Relaxed structures: amorphous Si12Se46S42

A learned potential made each cell by melting and quenching, and DFT then relaxed it at 0 K.

A cell of the glass, with its volume free (42 S, 46 Se and 12 Si atoms), relaxed in r2SCAN+rVV10:
100
Lattice="14.2952 0 0 0 14.2952 0 0 0 14.2952" pbc="T T T"
S 3.564 2.44 0.138
Se 9.695 5.953 0.074
Se 6.256 6.882 0.135
Se 0.028 12.924 0.071
S 2.172 13.63 0.244
Se 11.791 4.694 0.447
Se 7.222 3.507 0.849
Se 13.357 0.591 0.925
S 3.956 9.403 1.046
S 6.6 0.182 1.089
Se 2.107 8.265 1.379
S 7.953 1.596 1.706
Si 11.519 10.965 1.792
Se 13.65 10.133 1.944
Se 5.566 8.252 1.965
Se 8.346 10.94 1.962
S 1.144 3.323 2.324
Se 11.149 3.523 2.338
Se 10.025 9.295 2.317
S 5.012 0.181 2.383
S 6.261 4.581 2.517
S 13.207 8.042 2.615
S 2.346 4.977 2.712
Se 11.262 12.758 3.198
Se 7.695 6.049 3.316
Se 8.911 12.466 3.636
Se 5.453 12.999 3.94
S 1.788 0.629 4.084
Si 0.906 2.559 4.326
Se 3.623 4.194 4.317
Se 12.287 4.26 4.321
Se 13.293 7.98 4.823
S 13.168 2.344 4.995
Se 8.614 4.927 5.182
S 11.193 7.645 5.359
S 6.139 9.163 5.449
Se 10.158 9.625 5.434
Se 6.574 -0.001 5.603
Se 2.709 8.782 5.634
S 1.899 3.862 5.699
S 4.702 7.735 5.682
Se 0.731 13.823 5.71
Se 9.82 13.764 6.649
Se 7.428 5.662 7.013
S 3.831 12.21 6.999
Se 10.255 3.004 7.219
S 5.859 3.987 7.166
S 6.569 10.123 7.213
Si 2.341 13.696 7.345
Si 5.178 13.817 7.383
S 1.875 8.252 7.577
S 10.025 10.128 7.563
Se 11.927 13.38 7.629
Se 3.654 1.189 7.791
Se 8.899 1.157 7.938
Se 14.162 4.363 8.245
S 4.346 4.829 8.264
Se 8.199 9.096 8.315
S 2.87 9.459 8.942
S 0.907 13.268 8.89
Se 6.698 13.207 9.004
S 13.59 2.394 9.148
Se 10.359 4.362 9.095
S 12.586 7.252 9.116
S 13.735 10.409 9.714
S 5.831 7.655 9.838
Se 11.181 12.841 9.798
Se 6.412 2.469 9.881
Si 13.811 5.781 10.029
Si 5.387 4.495 10.117
S 5.546 11.642 10.126
Si 11.984 3.22 10.262
S 6.921 5.978 10.321
Si 1.481 10.413 10.285
S 1.977 12.502 10.484
S 1.437 6.588 10.574
Si 12.67 8.784 10.599
S 10.647 9.485 10.854
Se 12.376 14.286 11.166
S 2.669 1.395 11.479
S 11.022 1.745 11.463
S 9.931 7.682 11.49
S 12.829 4.707 11.579
S 5.031 8.431 11.574
S 4.108 4.623 11.802
S 5.283 12.378 11.989
Se 6.311 1.815 12.171
Si 1.111 7.812 12.304
S 1.985 9.771 12.252
Si 4.187 2.575 12.408
Se 8.674 13.515 12.427
Se 13.203 8.098 12.706
Se 6.775 8.582 12.915
Se 7.093 11.787 13.083
Si 2.054 1.206 13.526
Se 14.175 1.956 13.472
S 10.006 7.945 13.618
Se 11.417 11.715 13.928
Se 2.071 6.621 13.986
Se 10.055 13.676 14.235

A cell of the glass, with its volume free (42 S, 46 Se and 12 Si atoms), relaxed in r2SCAN+rVV10:
100
Lattice="14.2893 0 0 0 14.2893 0 0 0 14.2893" pbc="T T T"
S 14.173 10.815 0.018
Se 3.161 9.32 0.193
S 8.298 2.449 0.64
Si 13.349 8.997 0.827
S 2.362 6.004 0.964
S 7.611 11.945 0.956
Se 11.101 9.091 1.131
S 9.036 4.026 1.551
Se 1.048 13.527 1.6
S 5.518 4.492 1.674
Se 11.617 12.78 1.694
Se 6.402 10.287 1.761
Se 8.238 7.044 1.927
Se 3.087 12.368 2.076
S 1.575 1.261 2.259
Si 3.847 5.598 2.404
Se 10.014 14.185 2.644
S 13.951 8.62 2.837
Si 6.486 5.951 2.915
Se 7.905 9.079 3.115
Se 11.213 1.849 3.234
S 4.844 7.29 3.232
Si 12.064 9.559 3.151
Se 5.733 0.208 3.342
S 2.345 10.731 3.326
S 12.296 11.667 3.509
S 7.428 1.494 3.825
S 2.802 4.45 3.872
S 4.289 1.793 4.131
Se 2.326 0.96 4.358
Se 1.145 5.802 4.501
Se 12.84 0.784 4.614
S 6.999 4.876 4.722
S 11.225 8.882 4.986
Se 8.033 12.064 5.061
S 10.626 5.674 5.204
S 1.768 11.317 5.22
S 12.126 7.016 5.264
S 5.118 10.047 5.38
Se 7.587 1.36 6.026
Se 2.011 7.266 6.07
S 6.434 6.141 6.227
Si 3.597 11.177 6.347
Se 9.03 13.807 6.328
Si 6.259 11.559 6.382
S 8.067 7.339 6.62
Se 4.661 13.175 6.659
Si 12.86 1.499 6.762
Se 11.6 11.874 6.759
Se 13.529 3.651 6.959
Se 9.625 5.888 7.189
Se 0.069 14.146 7.382
Se 2.721 5.561 7.635
S 11.283 1.037 8.154
S 5.284 2.298 8.232
S 3.07 10.312 8.243
Se 10.248 10.62 8.249
Si 12.368 13.457 8.243
S 13.725 9.711 8.409
Se 6.896 10.787 8.436
S 5.396 7.628 8.747
S 12.36 4.195 8.87
Se 12.443 6.325 8.888
Si 4.973 9.698 9.039
S 2.189 1.862 9.312
Se 3.403 6.827 9.413
Se 6.853 1.425 9.498
Se 8.45 3.193 9.473
Si 12.121 10.591 9.51
S 3.904 2.978 9.613
S 7.344 4.989 10.079
S 2.353 14.283 10.056
S 0.048 6.709 10.152
S 12.484 12.619 10.179
Si 13.996 8.784 10.311
S 12.121 9.333 11.224
Se 1.537 9.811 11.188
S 4.874 9.95 11.197
S 6.812 9.368 11.535
Se 8.046 11.239 11.576
Se 13.314 1.981 11.747
Se 11.061 5.582 12.112
Se 1.775 0.009 12.24
S 2.881 4.384 12.193
Se 7.447 5.34 12.261
S 5.109 13.26 12.364
S 9.247 6.661 12.515
Se 10.273 0.378 12.598
Se 9.057 2.358 12.781
S 3.207 12.693 12.794
Se 5.641 2.408 13.074
Se 13.833 3.905 13.104
S 12.361 0.702 13.257
Se 3.327 2.761 13.415
Si 1.164 9.376 13.372
Se 14.155 7.506 13.629
Se 3.555 7.093 13.749
Se 8.977 11.114 13.704
Se 5.813 0.261 14.01
Se 11.814 4.394 14.108

A cell of the glass, with its volume free (42 S, 46 Se and 12 Si atoms), relaxed in r2SCAN+rVV10:
100
Lattice="14.2911 0 0 0 14.2911 0 0 0 14.2911" pbc="T T T"
S 2.873 9.383 0.189
S 0.702 12.007 0.246
Se 8.976 5.069 0.545
Se 9.972 10.295 0.47
Se 7.187 1.53 0.646
S 0.934 10.056 0.62
S 3.192 1.937 0.99
Se 12.436 7.494 0.993
S 6.891 12.455 1.084
S 12.195 0.456 1.417
Se 0.128 0.872 1.397
Se 0.86 4.549 1.584
S 6.404 10.447 1.589
Se 4.716 5.036 1.712
Se 8.468 7.009 1.812
Si 2.904 3.693 2.182
Se 1.051 13.206 2.193
Se 4.45 0.801 2.453
Se 8.201 2.179 2.644
Se 4.037 7.01 2.754
Si 11.481 1.176 3.284
Se 9.377 0.298 3.479
S 11.561 3.29 3.52
Si 5.903 10.726 3.646
Se 9.761 6.79 3.747
Se 0.885 7.891 3.708
Se 13.23 10.928 4.016
Se 6.256 12.958 4.051
Se 2.969 1.023 4.245
S 3.937 10.099 4.232
S 2.855 3.251 4.299
Se 12.969 8.667 4.3
Se 8.572 4.95 4.644
S 0.663 5.881 4.599
S 12.736 0.161 4.694
S 7.068 9.344 4.771
S 4.577 6.703 4.931
Se 10.313 3.576 5.372
Si 5.114 8.715 5.368
S 0.225 11.617 5.722
Se 5.75 12.957 6.346
S 10.538 9.963 6.406
S 12.1 0.928 6.489
S 0.543 5.996 6.605
Se 13.424 2.659 6.942
S 11.382 6.748 6.998
S 11.173 11.837 7.034
Se 1.25 1.72 7.124
Se 7.957 13.163 7.196
Si 13.231 11.466 7.445
S 5.05 8.885 7.483
Se 2.559 11.388 7.507
Se 2.608 5.84 7.562
S 4.497 3.211 7.847
Se 2.865 9.049 7.81
Si 11.416 8.687 7.887
Se 7.917 4.05 8.029
S 7.957 6.273 8.162
Se 13.475 9.431 8.453
Se 5.541 1.373 8.557
Si 10.03 6.431 8.628
S 8.087 11.581 8.69
S 13.876 12.974 8.837
S 3.827 12.427 8.987
S 1.796 1.323 9.25
Si 3.024 3.054 9.388
S 1.82 4.828 9.379
Se 10.544 0.401 9.588
S 10.699 4.6 9.553
S 10.252 8.299 9.64
S 8.84 3.771 10.004
Si 12.296 13.361 10.226
S 4.378 7.008 10.358
S 7.671 12.492 10.505
Se 6.057 2.074 10.732
S 11.17 11.661 10.929
Si 3.308 11.75 10.934
Si 9.64 13.163 11.034
S 4.025 2.871 11.305
Se 1.352 10.656 11.334
Se 5.83 5.72 11.439
S 13.535 3.49 11.464
S 7.582 6.976 11.632
S 4.717 10.284 11.59
S 2.828 7.283 11.67
S 3.475 13.656 11.883
Se 13.554 14.28 11.928
Si 2.962 9.339 12.316
Se 12.387 1.944 12.512
Se 1.227 3.457 12.474
Se 10.185 5.755 12.975
Se 8.447 10.032 13.005
Se 9.724 13.799 13.237
Se 8.819 1.711 13.257
Se 7.051 8.199 13.439
Se 12.462 5.861 13.61
S 6.091 12.783 13.601
S 1.446 5.182 13.825
Se 3.843 13.063 13.957
Se 12.103 9.54 14.187

A cell of the glass, with its volume free (42 S, 46 Se and 12 Si atoms), relaxed in r2SCAN+rVV10:
100
Lattice="14.2928 0 0 0 14.2928 0 0 0 14.2928" pbc="T T T"
Se 7.293 7.374 0.092
Se 0.914 13.123 0.098
Se 3.863 8.211 0.265
Se 7.273 2.621 0.546
Se 11.796 0.95 0.628
Se 4.193 4.503 0.771
Se 0.266 9.699 1.554
Se 10.903 9.826 1.748
Se 4.751 0.446 1.777
S 11.782 4.314 2.024
Se 13.821 4.967 2.347
Se 6.825 13.873 2.404
Se 10.395 6.037 2.508
S 10.741 1.078 2.563
S 3.438 5.084 2.7
Se 12.884 8.737 2.759
S 9.33 9.125 3.007
Se 0.335 0.355 3.086
S 5.905 10.614 3.126
Se 8.513 4.851 3.185
S 13.562 12.521 3.193
Se 10.202 13.355 3.244
S 3.889 10.407 3.542
Se 4.872 2.02 3.616
Se 2.852 3.123 3.67
S 6.568 12.329 3.998
S 12.043 12.715 4.426
S 0.114 4.803 4.516
Se 13.55 1.444 4.776
S 3.773 8.737 4.75
S 0.802 6.675 5.001
Se 9.546 10.359 4.963
S 8.809 4.462 5.333
Se 9.78 2.468 5.516
Se 3.771 13.844 5.512
S 10.77 7.175 5.992
S 12.309 8.538 6.142
S 4.474 4.789 6.235
Se 7.986 9.329 6.262
Se 8.16 1.116 6.475
S 5.586 3.084 6.502
S 5.738 6.352 6.55
Si 3.416 9.591 6.688
S 1.753 10.931 6.661
Se 0.195 0.78 6.83
Se 14.049 7.364 6.828
S 1.852 2.235 7.139
Si 3.341 12.286 7.102
Si 3.417 0.807 7.36
S 4.947 10.903 7.369
Se 9.337 7.715 7.529
Se 9.731 12.778 7.553
S 11.49 14.094 7.602
S 3.073 7.938 7.989
S 5.039 1.961 8.163
Se 5.174 7.359 8.43
Se 8.884 2.208 8.571
S 13.774 3.831 8.711
S 2.979 13.554 8.783
Se 10.704 11.042 8.916
S 11.639 0.202 9.635
Se 11.913 6.86 9.797
S 14.057 11.866 9.921
Se 2.875 4.313 10.041
Si 12.663 4.764 10.236
Si 12.022 12.458 10.174
Se 8.125 1.122 10.426
Si 0.793 3.471 10.384
Se 7.456 11.981 10.432
Se 0.706 1.205 10.684
Se 10.711 3.748 10.839
Se 13.33 9.959 10.823
S 8.319 6.572 10.864
Se 6.668 2.932 11.23
Si 10.316 5.955 11.182
Se 5.44 13.006 11.194
S 2.088 7.496 11.347
S 5.844 8.977 11.396
S 14.012 4.562 11.886
Si 3.017 5.64 11.91
Se 2.607 0.879 12.045
S 5.135 5.8 12.028
Si 7.278 10.426 12.093
S 9.268 9.644 12.278
S 2.53 10.692 12.291
S 11.581 12.376 12.285
Si 8.798 7.624 12.689
S 12.813 10.762 12.815
S 5.779 2.201 13.004
Si 5.471 7.666 13.039
Si 2.194 8.731 13.083
S 10.61 6.629 13.192
Se 6.223 13.511 13.325
S 10.134 1.006 13.474
Se 9.224 3.037 13.747
Se 2.184 4.6 13.77
S 0.307 8.377 13.989
S 1.827 0.839 14.076
Se 6.574 11.256 14.09
Se 2.775 11.693 14.265

A cell of the glass, with its volume free (42 S, 46 Se and 12 Si atoms), relaxed in r2SCAN+rVV10:
100
Lattice="14.3766 0 0 0 14.3766 0 0 0 14.3766" pbc="T T T"
S 9.343 13.757 0.228
S 2.184 8.54 0.437
Se 12.968 7.747 0.451
S 6.116 4.89 0.595
Si 0.061 11.114 0.874
Se 9.343 6.478 1.214
S 5.39 9.8 1.315
S 6.897 8.354 1.436
S 12.384 11.115 1.429
S 4.368 4.462 1.574
S 0.622 13.044 1.64
Se 13.182 2.008 1.689
S 5.409 0.199 1.785
S 1.231 9.618 1.919
Se 11.651 0.274 2.172
Se 12.92 4.957 2.363
S 13.741 7.098 2.423
Si 13.043 12.875 2.458
S 10.061 8.046 2.609
S 8.751 11.295 2.745
Si 8.27 9.199 2.846
Se 9.578 3.153 2.935
Se 3.678 6.129 2.851
Se 6.173 1.675 3.249
Se 8.145 4.833 3.614
Se 8.401 1.214 3.679
Se 1.495 3.406 4.19
Se 13.709 4.294 4.461
S 1.159 1.161 4.564
S 5.06 6.042 4.593
Si 7.856 11.276 4.679
Se 12.969 12.718 4.741
S 7.425 9.197 4.821
Se 11.724 9.647 4.777
S 6.234 12.662 4.819
Se 3.188 0.52 4.924
S 13.724 10.671 4.964
Se 12.471 7.502 5.141
Se 4.912 4.112 5.658
S 1.951 7.436 5.764
Se 8.29 4.935 6.002
S 8.982 11.94 6.386
Se 10.565 4.874 6.454
Se 3.926 8.025 6.63
Se 11.318 0.711 6.75
Si 7.138 12.983 6.73
S 3.532 0.417 7.173
Se 3.146 4.009 7.212
S 0.844 6.585 7.178
Se 11.373 6.957 7.18
Se 7.46 0.821 7.291
S 1.293 9.936 7.392
Se 3.642 12.6 7.527
S 13.239 3.617 7.774
Si 9.533 0.741 8.2
S 3.109 9.549 8.181
Se 14.329 8.453 8.296
Se 5.819 12.044 8.344
Si 11.9 2.096 8.473
Se 12.568 11.933 8.762
S 9.93 2.607 9.157
Se 8.826 6.236 9.203
Se 4.095 4.583 9.295
Se 9.548 9.749 9.377
Se 13.158 4.973 9.524
S 7.956 8.253 9.549
S 9.624 13.542 9.67
S 3.132 6.489 9.907
Se 0.153 11.708 10.062
Se 12.95 1.045 10.204
Si 11.713 13.504 10.193
Se 2.314 0.431 10.68
Se 4.281 1.674 10.859
Se 0.452 3.956 10.873
Se 6.102 0.169 11.062
Se 9.002 5.157 11.27
Si 1.726 5.781 11.354
S 10.15 10.132 11.477
S 12.086 9.457 11.733
S 0.62 7.548 11.832
Si 13.247 11.277 11.882
Se 10.815 6.173 12.336
S 6.264 7.066 12.282
S 11.951 12.915 12.258
Se 4.523 8.486 12.391
S 5.778 5.216 12.929
Se 1.65 14.252 12.862
Si 6.651 0.631 13.216
S 2.709 5.161 13.162
S 0.511 10.847 13.184
Se 10.018 1.029 13.314
Se 9.596 7.722 13.586
Se 5.504 10.282 13.552
S 7.666 13.137 13.562
Se 8.093 2.345 13.709
S 1.188 1.833 13.778
S 13.541 2.098 13.889
Si 0.644 7.257 13.967
S 4.891 1.092 14.374
S 1.008 5.187 14.362

A cell of the glass, with its volume free (42 S, 46 Se and 12 Si atoms), relaxed in r2SCAN+rVV10:
100
Lattice="14.3708 0 0 0 14.3708 0 0 0 14.3708" pbc="T T T"
S 6.219 11.306 0.09
Se 9.536 10.131 0.212
Se 3.006 9.648 0.438
Se 0.041 4.471 0.91
Se 13.831 7.943 0.922
Se 7.233 3.338 0.977
Se 2.358 4.202 1.077
S 8.592 5.079 1.127
Se 10.597 4.096 1.154
Se 10.302 8.117 1.183
Se 6.418 8.178 1.402
Si 5.074 10.041 1.373
Se 5.71 0.269 1.58
S 1.35 12.893 2.053
S 4.329 1.857 2.189
S 14.027 6.18 2.246
Se 0.987 0.633 2.69
Se 12.375 12.566 2.757
S 7.472 0.613 2.91
S 3.312 7.285 2.87
Se 8.253 11.708 3.034
S 4.919 10.894 3.337
S 10.776 13.817 3.5
Se 5.963 5.05 3.736
Se 2.978 1.155 3.792
S 11.233 6.167 3.854
S 2.947 10.616 3.909
S 11.767 1.262 4.033
S 12.105 7.931 4.341
Se 13.174 11.106 4.423
Si 4.193 6.221 4.497
Si 2.982 8.589 4.534
S 9.287 10.424 4.454
Se 7.376 13.459 4.472
S 9.344 6.415 4.554
Se 10.036 2.305 4.817
S 13.659 3.944 5.348
S 1.024 8.267 5.318
S 7.812 9.277 5.331
Se 2.653 4.811 5.43
Se 0.454 12.344 5.612
S 6.997 4.59 5.717
Se 5.607 1.332 5.841
S 4.566 7.88 5.796
S 11.297 8.324 6.299
Si 1.317 6.413 6.37
Se 0.182 2.065 6.498
S 13.734 5.469 6.639
Se 10.141 6.545 6.69
S 5.346 11.038 6.715
S 9.811 1.39 6.845
Se 5.731 3.464 7.008
Si 7.365 10.433 7.083
S 4.233 0.506 7.311
S 8.717 12.024 7.499
Se 14.315 11.925 7.842
Se 11.223 2.445 8.127
Se 1.431 2.921 8.171
S 2.046 6.877 8.336
Se 4.708 11.871 8.67
S 5.484 13.912 8.651
Se 1.457 10.426 8.822
S 7.565 9.335 8.908
S 9.813 3.972 9.027
Se 0.506 8.267 9.104
Si 8.649 11.097 9.434
Se 5.212 5.672 9.578
Se 6.729 2.396 10.02
Se 14.351 2.385 10.116
Se 12.682 5.507 10.077
Se 10.701 10.613 10.323
S 6.839 4.566 10.51
Se 9.334 14.099 10.462
S 12.966 13.391 10.679
Si 10.884 4.319 10.84
S 3.437 4.837 10.819
Se 7.663 12.489 10.978
Se 3.287 1.409 11.057
Si 10.998 12.715 11.197
Se 2.939 13.49 11.316
Se 5.526 1.541 11.823
Se 0.684 3.577 11.896
S 13.821 5.576 11.916
Se 11.375 2.432 12.042
Se 4.815 8.184 12.008
Se 7.174 8.736 12.097
S 9.691 5.368 12.254
S 4.246 4.508 12.629
S 3.632 9.872 12.658
Si 13.232 13.141 12.785
S 11.204 12.823 13.335
Si 9.936 3.569 13.397
S 0.156 11.538 13.352
S 8.208 2.33 13.576
Se 3.316 13.338 13.641
S 14.218 0.38 13.767
Se 3.404 5.885 14.174
S 11.948 7.501 14.234
Si 7.375 9.512 14.212
Si 1.171 13.158 14.313
